Relaxed structures from a DFT study of Li on Zn's site next to interstitial F in InGaZnO4 (P2/m)

They can include metastable forms and reference structures, such as a clean host or a free molecule. Learned potentials proposed many of the starting structures, and made any amorphous part.

A periodic cell (FGa24In24LiO96Zn23, charge -1, net moment 1 μB), relaxed in HSE06:
169
Lattice="-9.4983 3.2922 -8.6329 -2.0037 -9.8765 8.6329 -7.7547 6.5843 8.6329" pbc="T T T"
O -11.444 4.955 -5.459
O -8.588 3.31 -5.343
In -10.507 0.008 -4.396
In -10.497 3.288 -4.367
In -7.625 1.656 -4.348
O -6.655 0.006 -3.343
O -12.397 3.282 -3.347
O -9.548 -1.625 -3.237
O -9.548 1.647 -3.223
Zn -12.432 -0.023 -1.362
Zn -6.726 0.019 -1.357
Zn -12.38 3.221 -1.368
Ga -9.552 -1.604 -1.293
Ga -9.544 1.651 -1.283
Zn -6.691 3.296 -1.332
Ga -9.549 4.942 -1.256
Zn -12.464 6.581 -1.308
Ga -3.798 1.63 -1.241
Ga -15.327 8.333 -1.192
O -10.455 -3.229 -1.059
O -10.462 0.022 -1.064
O -10.438 3.287 -1.053
O -4.778 0.023 -1.029
O -7.724 -1.627 -0.948
O -13.444 1.617 -0.932
O -7.717 1.658 -0.941
O -13.375 4.846 -0.926
O -9.547 -1.61 0.942
O -3.793 1.648 0.934
O -9.544 1.65 0.935
O -9.538 4.937 0.928
O -15.307 8.277 0.911
O -9.516 -4.853 1.019
O -12.531 -3.288 1.04
O -1.031 0.007 1.044
O -6.796 3.295 1.042
O -15.251 4.92 1.024
O -12.536 6.584 1.018
O -6.807 -3.268 1.058
O -3.877 -1.648 1.071
Ga -2.003 -1.644 1.145
O -12.53 -0.016 1.058
O -6.819 0.008 1.058
O -12.521 3.26 1.067
Ga -13.439 1.626 1.248
Ga -13.407 4.92 1.24
Zn -10.554 -6.509 1.277
Ga -7.695 -4.912 1.273
Zn -4.838 -3.301 1.339
Zn -10.559 -3.245 1.347
Ga -13.445 -1.654 1.255
Ga -7.716 -1.635 1.257
Zn -10.558 0.018 1.35
Zn -4.839 0.011 1.313
Ga -7.711 1.653 1.259
Zn -10.547 3.29 1.343
Zn -16.348 6.604 1.293
O -7.677 -4.939 3.22
O -7.712 -1.658 3.205
O -13.457 -1.649 3.205
O -1.948 -1.631 3.162
O -13.453 1.634 3.193
O -7.695 1.644 3.194
O -13.427 4.94 3.18
O -7.69 4.954 3.201
O -13.446 8.231 3.166
O -10.612 -3.268 3.338
O -4.873 -3.322 3.331
O -10.602 0.01 3.341
O -4.868 0.012 3.308
O -16.345 3.294 3.274
O -10.612 3.298 3.32
O -4.875 3.296 3.323
O -16.343 6.6 3.278
O -10.589 6.568 3.318
In -3.867 -1.653 4.246
In -6.746 -6.594 4.319
In -3.867 -4.951 4.299
In -9.625 -4.934 4.302
In -12.508 -3.293 4.334
In -6.749 -3.302 4.346
In -15.383 -1.65 4.338
In -9.63 -1.641 4.347
In -12.507 0.001 4.335
In -6.764 -0.015 4.281
In -3.863 1.645 4.271
In -15.376 1.652 4.293
In -12.506 3.289 4.305
In -6.78 3.306 4.349
In -15.376 4.948 4.265
In -12.502 6.588 4.293
In -9.628 1.654 4.353
In -9.619 4.92 4.371
O -8.651 -6.589 5.312
O -2.888 -6.588 5.31
O -14.412 -3.309 5.332
O -8.654 -3.298 5.334
O -2.891 -3.295 5.289
O -14.411 0.01 5.325
O -8.635 -0.009 5.338
O -14.414 3.309 5.294
O -8.67 3.256 5.311
O -5.807 -8.244 5.443
O -11.558 -4.946 5.432
O -5.787 -1.654 5.435
O -5.79 1.617 5.407
O -17.288 1.694 5.401
O -11.596 4.946 5.427
O -5.79 -4.963 5.451
O -11.564 -1.642 5.457
O -11.579 1.65 5.452
F -7.638 4.63 7.24
Zn -2.938 -6.602 7.3
Zn -8.701 -3.291 7.322
Zn -14.453 0.023 7.316
Zn -8.71 0.044 7.323
Ga -5.666 1.424 7.261
Ga -17.266 1.758 7.341
Zn -14.457 3.319 7.286
Li -8.919 3.371 7.284
Zn -8.666 6.501 7.341
Ga -5.794 -4.969 7.389
Ga -5.784 -1.716 7.374
Ga -11.562 -1.642 7.404
Ga -11.564 1.655 7.402
Ga -11.662 4.956 7.353
O -6.718 -6.6 7.591
O -12.469 -3.296 7.584
O -6.713 -3.33 7.581
O -6.688 -0.08 7.603
O -12.479 -0.001 7.595
O -18.135 0.195 7.637
O -12.509 3.296 7.592
O -3.961 -8.237 7.702
O -9.716 -4.941 7.695
O -3.954 -4.946 7.7
O -15.459 -1.626 7.719
O -9.715 -1.641 7.7
O -9.745 1.649 7.728
O -15.449 1.686 7.701
O -9.925 5.017 7.787
O -6.323 3.006 7.89
O -5.787 -4.954 9.566
O -5.779 -1.683 9.566
O -11.546 -1.649 9.56
O -11.577 1.649 9.572
O -8.789 -3.296 9.66
O -14.552 0.023 9.681
O -8.783 -0.003 9.661
O -8.81 3.311 9.705
Ga -3.944 -8.235 9.844
Ga -15.462 -1.634 9.848
Ga -9.707 1.671 9.788
Ga -9.704 -4.936 9.893
Ga -9.698 -1.643 9.869
Zn -6.807 -0.023 9.921
Zn -6.821 -6.591 9.967
Zn -12.558 -3.296 9.967
Zn -6.813 -3.313 9.969
Zn -12.57 0.001 9.956
O -9.698 -1.656 11.812
O -9.714 1.635 11.784
O -12.605 -0.024 11.946
O -6.862 -3.3 11.95
In -8.756 0.016 12.895
In -8.75 -3.29 12.982
In -11.623 -1.658 12.957
O -10.65 -3.281 13.967
O -7.76 -4.94 14.104

A periodic cell (FGa24In24LiO96Zn23, charge -2), relaxed in HSE06:
169
Lattice="-9.4983 3.2922 -8.6329 -2.0037 -9.8765 8.6329 -7.7547 6.5843 8.6329" pbc="T T T"
O -11.45 4.951 -5.438
O -8.608 3.332 -5.292
In -10.496 0.002 -4.424
In -7.619 1.646 -4.366
In -10.507 3.287 -4.317
O -6.659 -0.007 -3.335
O -12.396 3.29 -3.306
O -9.542 -1.638 -3.24
O -9.552 1.636 -3.218
Zn -12.41 -0.03 -1.37
Ga -9.545 -1.631 -1.309
Zn -6.694 0 -1.35
Ga -9.549 1.647 -1.277
Zn -12.472 3.299 -1.315
Zn -6.696 3.28 -1.315
Zn -12.489 6.583 -1.303
Ga -15.24 8.32 -1.277
Ga -3.792 1.621 -1.233
Ga -9.564 4.939 -1.232
O -10.455 -3.263 -1.06
O -10.447 -0.002 -1.054
O -10.466 3.285 -1.051
O -4.722 -0.011 -1.041
O -7.723 -1.634 -0.939
O -13.411 1.595 -0.927
O -7.715 1.637 -0.949
O -13.499 4.931 -0.91
O -9.536 -4.894 0.938
O -3.812 -1.651 0.942
O -9.534 1.649 0.926
O -3.785 1.635 0.933
O -9.544 4.935 0.924
O -12.529 -3.302 1.045
O -9.542 -1.633 0.959
O -6.799 0.004 1.044
O -12.542 3.283 1.027
O -6.794 3.28 1.026
O -15.317 4.921 0.979
O -12.551 6.599 1.037
O -6.815 -3.277 1.054
O -12.511 -0.027 1.065
O -1.024 0.008 1.054
O -15.25 8.343 1.095
Ga -13.437 -1.658 1.244
Ga -1.941 -1.669 1.159
Ga -13.418 1.621 1.249
Ga -13.479 4.938 1.194
Zn -16.302 6.643 1.195
Zn -10.56 -6.532 1.344
Ga -7.705 -4.92 1.274
Zn -10.557 -3.268 1.337
Zn -4.841 -3.274 1.34
Ga -7.709 -1.636 1.266
Zn -10.542 0.01 1.347
Zn -4.816 -0.013 1.328
Ga -7.705 1.641 1.277
Zn -10.567 3.284 1.326
O -7.705 -4.933 3.219
O -13.447 -1.653 3.191
O -7.688 -1.648 3.205
O -1.961 -1.619 3.166
O -13.426 1.645 3.192
O -7.691 1.639 3.216
O -13.433 4.943 3.164
O -7.676 4.955 3.165
O -13.4 8.233 3.227
O -10.611 -3.288 3.331
O -4.872 -3.282 3.333
O -10.596 0.027 3.331
O -4.86 -0.007 3.31
O -16.35 3.274 3.271
O -10.619 3.278 3.299
O -4.869 3.303 3.313
O -16.338 6.603 3.263
O -10.6 6.582 3.307
In -15.378 4.945 4.23
In -6.746 -6.589 4.348
In -3.861 -4.944 4.257
In -12.51 -3.289 4.342
In -6.751 -3.291 4.338
In -15.378 -1.645 4.303
In -9.632 -1.648 4.312
In -3.865 -1.645 4.299
In -12.496 0.005 4.307
In -3.871 1.648 4.309
In -15.375 1.652 4.275
In -12.503 3.302 4.297
In -9.63 4.945 4.298
In -12.5 6.576 4.325
In -9.629 -4.934 4.35
In -6.749 0.005 4.369
In -9.605 1.669 4.398
In -6.768 3.291 4.382
O -8.654 -6.596 5.329
O -2.887 -6.583 5.309
O -14.409 -3.28 5.333
O -8.651 -3.299 5.34
O -2.878 -3.304 5.284
O -8.676 -0.072 5.31
O -14.406 0.014 5.297
O -14.413 3.307 5.287
O -8.685 3.383 5.268
O -5.785 -4.952 5.446
O -5.78 -1.665 5.446
O -5.71 1.645 5.414
O -17.303 1.662 5.417
O -11.581 1.654 5.439
O -11.568 4.939 5.443
O -5.79 -8.249 5.462
O -11.566 -4.932 5.457
O -11.572 -1.641 5.451
F -7.749 1.735 6.814
Zn -2.936 -6.599 7.289
Zn -8.692 -3.281 7.329
Zn -14.448 0.037 7.287
Zn -8.685 0.053 7.345
Li -8.687 3.226 7.282
Zn -14.467 3.317 7.275
Zn -8.691 6.531 7.308
Ga -5.788 -4.973 7.386
Ga -5.75 -1.718 7.39
Ga -11.568 -1.638 7.4
Ga -17.302 1.682 7.363
Ga -11.637 1.651 7.367
Ga -5.917 1.672 7.384
Ga -11.539 4.923 7.393
O -6.712 -6.607 7.585
O -12.483 -3.292 7.593
O -6.699 -3.339 7.59
O -18.198 0.048 7.588
O -12.507 -0.003 7.6
O -12.512 3.301 7.593
O -3.95 -8.241 7.705
O -9.718 -4.943 7.699
O -3.945 -4.95 7.705
O -15.421 -1.586 7.723
O -9.726 -1.645 7.705
O -6.605 -0.146 7.7
O -15.468 1.671 7.687
O -9.725 4.938 7.738
O -9.909 1.594 7.829
O -6.48 3.453 7.758
O -5.779 -4.977 9.563
O -8.787 -3.295 9.648
O -5.744 -1.735 9.631
O -11.557 -1.648 9.559
O -14.546 0.036 9.714
O -8.791 -0.011 9.681
O -11.634 1.656 9.729
O -8.799 3.282 9.746
Ga -9.703 -1.638 9.849
Ga -9.751 1.655 9.788
Ga -3.943 -8.24 9.875
Ga -9.701 -4.94 9.874
Zn -12.579 -3.293 9.949
Ga -15.438 -1.615 9.906
Zn -6.794 -0.053 9.88
Zn -6.819 -6.604 9.971
Zn -6.808 -3.331 9.952
Zn -12.578 -0.005 9.977
O -9.712 -1.656 11.803
O -9.704 1.625 11.801
O -6.857 -3.298 11.933
O -12.616 -0.032 11.972
In -8.757 -3.285 12.928
In -8.751 0.005 12.896
In -11.624 -1.651 12.961
O -10.644 -3.278 13.952
O -7.786 -4.901 14.056

A periodic cell (FGa24In24LiO96Zn23, charge -1, net moment 1 μB), relaxed in DD-r2SCAN (24.7% exact exchange):
169
Lattice="-9.4467 3.2725 -8.5453 -1.9887 -9.8174 8.5453 -7.7065 6.545 8.5453" pbc="T T T"
O -11.38 4.922 -5.401
O -8.54 3.286 -5.289
In -10.447 0.006 -4.342
In -7.583 1.643 -4.298
In -10.438 3.266 -4.318
O -6.617 0.005 -3.297
O -12.327 3.257 -3.306
O -9.497 -1.616 -3.191
O -9.495 1.635 -3.181
Ga -9.501 -1.594 -1.261
Zn -12.361 -0.025 -1.334
Zn -6.687 0.018 -1.326
Ga -9.491 1.641 -1.255
Zn -12.307 3.198 -1.342
Zn -6.652 3.275 -1.305
Zn -12.391 6.543 -1.285
Ga -3.778 1.616 -1.217
Ga -9.497 4.912 -1.232
Ga -15.241 8.292 -1.179
O -10.397 -3.209 -1.035
O -10.405 0.023 -1.043
O -4.751 0.019 -1.006
O -10.379 3.268 -1.034
O -7.681 -1.62 -0.933
O -13.371 1.607 -0.918
O -7.675 1.648 -0.925
O -13.295 4.818 -0.919
O -9.49 -1.6 0.935
O -9.488 1.641 0.929
O -3.768 1.635 0.931
O -9.483 4.907 0.923
O -15.22 8.217 0.906
O -9.457 -4.824 1.014
O -12.46 -3.273 1.03
O -6.766 -3.25 1.048
O -12.459 -0.018 1.045
O -6.781 0.007 1.048
O -1.024 0.002 1.034
O -6.758 3.275 1.034
O -15.161 4.884 0.982
O -12.467 6.541 1.011
O -3.851 -1.642 1.071
Ga -1.987 -1.64 1.136
O -12.449 3.239 1.057
Ga -13.366 -1.647 1.239
Ga -7.669 -1.628 1.242
Ga -13.361 1.614 1.233
Ga -7.665 1.643 1.246
Ga -13.334 4.886 1.227
Zn -10.491 -6.474 1.261
Ga -7.646 -4.886 1.258
Zn -4.81 -3.287 1.32
Zn -10.501 -3.227 1.327
Zn -10.5 0.019 1.331
Zn -4.812 0.009 1.296
Zn -10.489 3.271 1.327
Zn -16.249 6.553 1.281
O -1.932 -1.626 3.13
O -13.353 4.907 3.149
O -13.368 8.179 3.137
O -7.63 -4.912 3.189
O -7.666 -1.651 3.173
O -13.378 -1.642 3.172
O -13.374 1.622 3.161
O -7.651 1.633 3.165
O -16.248 3.274 3.245
O -7.647 4.921 3.174
O -16.245 6.553 3.248
O -10.55 -3.251 3.303
O -4.845 -3.308 3.298
O -10.54 0.009 3.306
O -4.84 0.01 3.276
O -10.547 3.277 3.29
O -4.847 3.273 3.292
O -10.527 6.524 3.288
In -3.844 -1.647 4.202
In -6.723 -0.017 4.245
In -3.841 1.632 4.235
In -15.286 4.915 4.236
In -6.706 -6.558 4.281
In -9.568 -4.907 4.26
In -3.844 -4.924 4.26
In -12.434 -3.276 4.294
In -6.71 -3.285 4.306
In -15.293 -1.642 4.295
In -9.574 -1.634 4.305
In -12.434 -0.002 4.294
In -15.286 1.639 4.255
In -9.572 1.641 4.317
In -12.433 3.266 4.265
In -6.739 3.282 4.314
In -9.562 4.888 4.34
In -12.43 6.545 4.253
O -2.874 -3.276 5.244
O -8.601 -6.551 5.267
O -2.869 -6.55 5.266
O -14.327 -3.29 5.284
O -8.603 -3.281 5.287
O -14.326 0.007 5.278
O -8.584 -0.014 5.29
O -8.616 3.232 5.272
O -14.328 3.284 5.253
O -5.773 -8.198 5.397
O -11.49 -4.919 5.383
O -5.756 -4.936 5.404
O -11.496 -1.635 5.408
O -5.751 -1.649 5.386
O -11.512 1.638 5.404
O -5.755 1.601 5.366
O -17.185 1.684 5.357
O -11.533 4.913 5.38
Zn -2.917 -6.566 7.24
Ga -5.629 1.404 7.212
Zn -14.369 3.297 7.228
Li -8.864 3.353 7.226
F -7.598 4.62 7.174
Ga -5.761 -4.945 7.325
Zn -8.648 -3.274 7.26
Ga -5.752 -1.712 7.309
Ga -11.494 -1.634 7.338
Zn -14.364 0.021 7.253
Zn -8.655 0.039 7.259
Ga -11.495 1.642 7.337
Ga -17.162 1.751 7.281
Ga -11.599 4.922 7.291
Zn -8.611 6.459 7.281
O -6.677 -6.565 7.523
O -12.395 -3.277 7.514
O -6.673 -3.316 7.513
O -6.654 -0.087 7.529
O -12.403 -0.003 7.527
O -12.433 3.271 7.528
O -3.937 -8.192 7.627
O -9.659 -4.913 7.622
O -3.931 -4.919 7.627
O -15.37 -1.615 7.644
O -9.658 -1.634 7.626
O -18.024 0.197 7.57
O -15.356 1.673 7.631
O -9.686 1.634 7.651
O -9.871 4.985 7.709
O -6.281 3.013 7.771
O -5.751 -4.928 9.475
O -5.743 -1.675 9.474
O -11.474 -1.643 9.47
O -11.501 1.635 9.482
O -8.737 -3.278 9.566
O -14.464 0.019 9.586
O -8.728 -0.006 9.568
O -8.748 3.287 9.6
Ga -3.915 -8.191 9.745
Ga -15.37 -1.628 9.748
Ga -9.642 1.658 9.692
Ga -9.645 -4.908 9.795
Ga -9.638 -1.635 9.769
Zn -6.764 -0.022 9.822
Zn -6.781 -6.555 9.864
Zn -12.486 -3.279 9.864
Zn -6.774 -3.296 9.863
Zn -12.495 -0.003 9.852
O -9.638 -1.648 11.697
O -9.651 1.625 11.667
O -6.819 -3.281 11.83
O -12.528 -0.027 11.827
In -11.551 -1.651 12.832
In -8.7 0.014 12.771
In -8.695 -3.271 12.855
O -10.583 -3.261 13.835
O -7.711 -4.909 13.966

A periodic cell (FGa24In24LiO96Zn23, charge -2), relaxed in DD-r2SCAN (24.7% exact exchange):
169
Lattice="-9.4467 3.2725 -8.5453 -1.9887 -9.8174 8.5453 -7.7065 6.545 8.5453" pbc="T T T"
O -11.388 4.922 -5.382
O -8.564 3.312 -5.239
In -10.44 0.002 -4.374
In -7.581 1.638 -4.314
In -10.451 3.268 -4.269
O -6.626 -0.007 -3.292
O -12.329 3.27 -3.266
O -9.493 -1.626 -3.198
O -9.503 1.627 -3.177
Ga -9.496 -1.618 -1.28
Zn -12.34 -0.03 -1.342
Zn -6.658 0.003 -1.321
Ga -9.499 1.639 -1.251
Zn -12.403 3.281 -1.291
Zn -6.66 3.262 -1.288
Zn -12.421 6.541 -1.278
Ga -3.777 1.612 -1.211
Ga -9.514 4.91 -1.209
Ga -15.159 8.274 -1.242
O -10.399 -3.24 -1.039
O -10.391 0.001 -1.033
O -4.698 -0.011 -1.021
O -10.411 3.267 -1.033
O -7.684 -1.621 -0.922
O -13.337 1.586 -0.911
O -7.676 1.629 -0.937
O -13.429 4.9 -0.895
O -9.483 -4.862 0.933
O -3.79 -1.64 0.94
O -9.479 1.642 0.922
O -3.766 1.626 0.931
O -9.491 4.905 0.923
O -12.462 -3.281 1.034
O -6.779 -3.256 1.044
O -9.489 -1.62 0.954
O -6.764 0.008 1.035
O -1.023 0.007 1.046
O -12.473 3.264 1.021
O -6.759 3.261 1.018
O -15.234 4.891 0.975
O -12.483 6.557 1.03
O -12.441 -0.027 1.056
O -15.163 8.295 1.076
Ga -1.93 -1.66 1.151
Ga -13.361 -1.647 1.231
Ga -13.34 1.612 1.236
Ga -13.405 4.908 1.184
Zn -16.212 6.604 1.187
Zn -10.506 -6.491 1.326
Ga -7.662 -4.89 1.257
Zn -4.818 -3.253 1.321
Zn -10.502 -3.246 1.317
Ga -7.665 -1.623 1.25
Zn -10.486 0.015 1.332
Zn -4.794 -0.012 1.311
Ga -7.662 1.634 1.271
Zn -10.511 3.265 1.314
O -1.951 -1.609 3.136
O -13.358 4.913 3.136
O -7.633 4.924 3.14
O -7.663 -4.903 3.187
O -13.372 -1.642 3.162
O -7.644 -1.637 3.173
O -13.351 1.635 3.164
O -7.65 1.631 3.194
O -16.258 3.255 3.242
O -16.244 6.565 3.231
O -13.327 8.184 3.194
O -10.553 -3.269 3.295
O -4.846 -3.264 3.298
O -10.536 0.031 3.301
O -4.836 -0.008 3.278
O -10.559 3.256 3.272
O -4.846 3.285 3.284
O -10.542 6.544 3.275
In -3.843 -4.913 4.221
In -15.287 1.642 4.238
In -15.292 4.916 4.193
In -6.709 -6.548 4.306
In -9.576 -4.904 4.309
In -12.439 -3.27 4.302
In -6.714 -3.271 4.297
In -15.292 -1.635 4.267
In -9.579 -1.639 4.269
In -3.845 -1.635 4.259
In -12.425 0.005 4.271
In -6.711 0.006 4.335
In -3.85 1.638 4.267
In -12.432 3.281 4.262
In -9.577 4.917 4.261
In -12.431 6.537 4.285
In -9.552 1.659 4.374
In -6.731 3.273 4.358
O -2.863 -3.284 5.239
O -14.333 3.288 5.245
O -8.639 3.368 5.23
O -8.606 -6.556 5.283
O -2.873 -6.542 5.265
O -14.326 -3.261 5.287
O -8.603 -3.279 5.292
O -8.628 -0.077 5.267
O -14.323 0.014 5.254
O -5.761 -8.199 5.413
O -11.501 -4.903 5.408
O -5.754 -4.922 5.398
O -5.747 -1.658 5.399
O -11.506 -1.632 5.403
O -11.52 1.643 5.397
O -5.674 1.633 5.368
O -17.204 1.655 5.374
O -11.505 4.911 5.396
F -7.701 1.717 6.742
Zn -2.92 -6.56 7.23
Zn -14.363 0.038 7.228
Li -8.63 3.205 7.221
Zn -14.384 3.299 7.217
Zn -8.639 6.491 7.247
Ga -5.758 -4.944 7.322
Zn -8.641 -3.26 7.265
Ga -5.717 -1.712 7.327
Ga -11.502 -1.629 7.335
Zn -8.631 0.052 7.282
Ga -11.572 1.642 7.314
Ga -17.205 1.674 7.303
Ga -5.886 1.659 7.319
Ga -11.473 4.893 7.329
O -6.674 -6.567 7.517
O -12.412 -3.273 7.525
O -6.662 -3.32 7.522
O -12.434 -0.006 7.535
O -18.096 0.051 7.522
O -12.441 3.284 7.527
O -3.931 -8.192 7.631
O -9.665 -4.912 7.624
O -3.926 -4.919 7.631
O -9.671 -1.636 7.633
O -6.566 -0.148 7.627
O -15.38 1.661 7.616
O -15.332 -1.579 7.652
O -9.848 1.584 7.747
O -6.447 3.43 7.679
O -9.67 4.908 7.663
O -5.745 -4.948 9.473
O -5.708 -1.727 9.539
O -11.488 -1.64 9.47
O -8.737 -3.276 9.556
O -14.461 0.036 9.616
O -8.739 -0.01 9.586
O -11.564 1.647 9.622
Ga -9.69 1.645 9.691
O -8.746 3.261 9.651
Ga -3.919 -8.191 9.773
Ga -9.643 -4.91 9.778
Zn -12.508 -3.275 9.845
Zn -6.771 -3.312 9.849
Ga -15.345 -1.606 9.802
Ga -9.645 -1.629 9.751
Zn -6.755 -0.055 9.783
Zn -6.784 -6.564 9.869
Zn -12.506 -0.007 9.871
O -9.653 -1.646 11.688
O -9.649 1.614 11.682
O -6.816 -3.278 11.816
O -12.542 -0.03 11.85
In -8.704 -3.265 12.806
In -11.556 -1.64 12.833
In -8.7 0.005 12.772
O -10.582 -3.256 13.819
O -7.738 -4.867 13.928

A periodic cell (FGa24In24LiO96Zn23, charge -1, net moment 1 μB), relaxed in r2SCAN:
169
Lattice="-9.5138 3.2959 -8.5977 -2.0024 -9.8877 8.5977 -7.7605 6.5918 8.5977" pbc="T T T"
O -11.461 4.958 -5.437
O -8.603 3.315 -5.332
In -10.519 0.006 -4.377
In -7.637 1.656 -4.339
In -10.512 3.291 -4.342
O -6.671 0.004 -3.322
O -12.414 3.284 -3.316
O -9.559 -1.626 -3.216
O -9.56 1.644 -3.205
Ga -9.567 -1.607 -1.272
Zn -12.448 -0.024 -1.341
Zn -6.739 0.018 -1.342
Ga -9.561 1.652 -1.264
Zn -12.402 3.228 -1.342
Zn -6.699 3.298 -1.314
Zn -12.479 6.588 -1.286
Ga -3.806 1.63 -1.221
Ga -9.565 4.945 -1.235
Ga -15.359 8.307 -1.178
O -10.473 -3.234 -1.043
O -10.482 0.021 -1.049
O -4.795 0.024 -1.011
O -10.459 3.29 -1.039
O -7.732 -1.631 -0.937
O -13.461 1.619 -0.92
O -7.727 1.659 -0.93
O -13.399 4.856 -0.903
O -9.56 -1.612 0.935
O -3.795 1.646 0.93
O -9.558 1.651 0.93
O -9.552 4.939 0.925
O -15.329 8.282 0.924
O -9.524 -4.851 1.01
O -12.541 -3.297 1.028
O -12.539 -0.02 1.047
O -6.823 0.006 1.05
O -1.025 0.002 1.034
O -6.8 3.296 1.034
O -12.546 6.588 1.015
O -6.808 -3.271 1.05
O -3.886 -1.653 1.059
Ga -2.001 -1.651 1.145
O -12.526 3.257 1.058
O -15.271 4.896 1.053
Ga -13.458 -1.66 1.242
Ga -7.722 -1.638 1.245
Ga -13.452 1.623 1.237
Ga -7.718 1.653 1.248
Ga -13.415 4.919 1.229
Zn -10.562 -6.514 1.261
Ga -7.697 -4.918 1.261
Zn -4.845 -3.309 1.327
Zn -10.574 -3.247 1.333
Zn -10.572 0.018 1.336
Zn -4.848 0.011 1.301
Zn -10.558 3.292 1.336
Zn -16.348 6.589 1.254
O -1.952 -1.635 3.143
O -7.685 -4.945 3.205
O -13.473 -1.656 3.188
O -7.721 -1.663 3.19
O -13.469 1.632 3.177
O -7.706 1.644 3.18
O -13.437 4.94 3.166
O -7.703 4.957 3.192
O -16.363 6.603 3.238
O -13.458 8.238 3.153
O -10.625 -3.274 3.317
O -4.878 -3.326 3.313
O -10.613 0.008 3.32
O -4.872 0.009 3.288
O -16.366 3.29 3.256
O -10.621 3.301 3.306
O -4.88 3.296 3.301
O -10.599 6.568 3.304
In -3.873 -1.656 4.239
In -15.393 4.951 4.241
In -6.753 -6.603 4.307
In -3.871 -4.958 4.286
In -9.635 -4.941 4.288
In -12.521 -3.299 4.323
In -6.757 -3.306 4.334
In -15.4 -1.657 4.322
In -9.641 -1.646 4.333
In -12.521 -0.003 4.319
In -6.77 -0.015 4.271
In -15.394 1.648 4.285
In -3.869 1.644 4.261
In -9.639 1.651 4.342
In -12.519 3.289 4.296
In -6.787 3.305 4.339
In -12.515 6.592 4.283
In -9.629 4.921 4.374
O -8.663 -6.601 5.302
O -2.89 -6.595 5.304
O -14.429 -3.316 5.327
O -8.664 -3.305 5.327
O -2.891 -3.299 5.282
O -14.426 0.004 5.318
O -8.643 -0.015 5.332
O -8.678 3.249 5.314
O -14.433 3.311 5.286
O -5.812 -8.255 5.432
O -11.569 -4.954 5.42
O -5.795 -4.969 5.44
O -5.793 -1.654 5.426
O -11.576 -1.647 5.445
O -11.593 1.646 5.44
O -5.794 1.618 5.399
O -17.306 1.693 5.396
O -11.614 4.948 5.421
F -7.682 4.687 7.188
Zn -2.937 -6.611 7.287
Zn -8.709 -3.298 7.308
Zn -14.47 0.015 7.302
Zn -8.715 0.039 7.308
Ga -5.687 1.458 7.262
Ga -17.283 1.756 7.337
Zn -14.472 3.321 7.269
Li -8.896 3.36 7.291
Ga -11.685 4.958 7.349
Zn -8.67 6.511 7.33
Ga -5.803 -4.974 7.374
Ga -5.794 -1.71 7.362
Ga -11.577 -1.647 7.388
Ga -11.578 1.651 7.385
O -6.729 -6.609 7.573
O -12.488 -3.302 7.566
O -6.724 -3.332 7.563
O -6.7 -0.067 7.593
O -12.498 -0.005 7.581
O -18.148 0.187 7.628
O -12.528 3.292 7.576
O -3.958 -8.252 7.673
O -3.954 -4.953 7.676
O -9.723 -4.95 7.671
O -15.477 -1.633 7.697
O -9.723 -1.646 7.677
O -9.753 1.643 7.699
O -15.457 1.685 7.679
O -6.355 3.049 7.847
O -9.939 5.024 7.758
O -5.793 -4.963 9.528
O -11.559 -1.656 9.528
O -5.785 -1.691 9.528
O -11.586 1.649 9.539
O -8.792 -3.303 9.619
O -14.561 0.021 9.639
O -8.787 -0.008 9.621
O -8.803 3.313 9.648
Ga -9.709 1.672 9.75
Ga -3.94 -8.25 9.803
Ga -15.475 -1.638 9.804
Ga -9.705 -1.649 9.827
Zn -6.827 -6.603 9.918
Ga -9.711 -4.945 9.851
Zn -12.571 -3.305 9.925
Zn -6.821 -3.323 9.922
Zn -12.582 -0.002 9.908
Zn -6.82 -0.038 9.878
O -9.719 1.636 11.734
O -9.704 -1.66 11.766
O -6.867 -3.306 11.896
O -12.615 -0.025 11.892
In -8.755 -3.297 12.938
In -11.632 -1.662 12.907
In -8.762 0.013 12.854
O -10.658 -3.28 13.927
O -7.763 -4.952 14.053
